Relaxed structures: Si0.1875Ge0.8125/Si on Si0.5Ge0.5(001)

Each layer is strained to the substrate's lattice, and an alloy is one quasirandom cell.

A superlattice of the two layers (Ge39Si57), relaxed in r2SCAN:
96
Lattice="7.8362 0 0 0 7.8362 0 0 0 33.0003" pbc="T T T"
Ge 3.918 3.917 0.699
Ge 7.835 3.917 0.685
Ge 3.943 7.835 0.727
Ge 7.811 7.835 0.714
Ge 1.952 0.026 2.143
Ge 1.951 3.89 2.132
Ge 5.884 3.945 2.131
Si 5.884 7.811 2.132
Ge 5.887 1.933 3.509
Si 1.946 1.964 3.541
Ge 1.947 5.871 3.54
Si 5.888 5.902 3.51
Ge 3.898 1.962 4.91
Ge 3.952 5.876 4.91
Ge 0.017 1.961 4.96
Ge 7.8 5.877 4.96
Ge 3.918 0.001 6.335
Si 7.834 0.001 6.336
Ge 3.949 3.919 6.354
Si 7.806 3.918 6.355
Ge 5.905 0.005 7.735
Ge 1.931 3.922 7.739
Si 5.904 3.914 7.736
Ge 1.93 7.832 7.736
Ge 5.886 1.987 9.143
Ge 5.887 5.85 9.143
Ge 1.95 1.954 9.177
Ge 1.95 5.882 9.176
Ge 3.933 1.957 10.587
Ge 7.821 1.957 10.605
Ge 3.925 5.877 10.586
Ge 7.83 5.877 10.604
Ge -0.001 3.918 12.028
Ge 3.919 3.918 12.018
Ge 3.952 7.835 12.035
Ge 7.803 7.835 12.044
Ge 1.96 0.027 13.447
Ge 1.96 3.89 13.457
Ge 5.876 3.946 13.457
Si 5.877 7.811 13.457
Ge 5.876 1.932 14.834
Si 5.876 5.903 14.836
Si 1.961 1.956 14.855
Ge 1.96 5.88 14.855
Ge 0.023 1.955 16.258
Ge 3.896 1.955 16.257
Ge 3.949 5.884 16.258
Ge 7.805 5.883 16.259
Si 0 0.001 17.648
Si 3.919 0.001 17.646
Si 3.924 3.919 17.635
Si 7.831 3.919 17.637
Si 5.876 0.006 18.975
Si 1.961 3.924 18.962
Si 5.876 3.913 18.973
Si 1.961 7.831 18.973
Si 1.96 1.962 20.3
Si 5.877 1.96 20.313
Si 1.959 5.875 20.309
Si 5.877 5.877 20.303
Si 0.003 1.96 21.642
Si 3.916 1.96 21.642
Si 3.919 5.876 21.642
Si 7.835 5.876 21.642
Si 0.001 0 22.977
Si 3.918 0 22.977
Si 0.001 3.918 22.978
Si 3.918 3.918 22.979
Si 1.959 0 24.314
Si 5.878 0 24.314
Si 1.959 3.918 24.314
Si 5.878 3.918 24.314
Si 1.959 1.959 25.65
Si 1.959 5.877 25.65
Si 5.878 1.959 25.651
Si 5.878 5.877 25.651
Si 0.001 1.96 26.987
Si 3.918 1.96 26.986
Si 0.001 5.876 26.987
Si 3.917 5.876 26.986
Si 0 0 28.322
Si 3.918 0 28.32
Si 0.002 3.918 28.326
Si 3.916 3.918 28.324
Si 1.96 0.001 29.657
Si 1.96 3.916 29.668
Si 5.876 3.919 29.658
Si 5.876 7.834 29.656
Si 1.961 1.952 31.006
Si 5.875 1.958 30.988
Si 1.961 5.883 30.996
Si 5.875 5.877 30.997
Si 3.928 1.952 32.33
Si 7.826 1.952 32.321
Si 0.002 5.882 32.321
Si 3.916 5.882 32.33
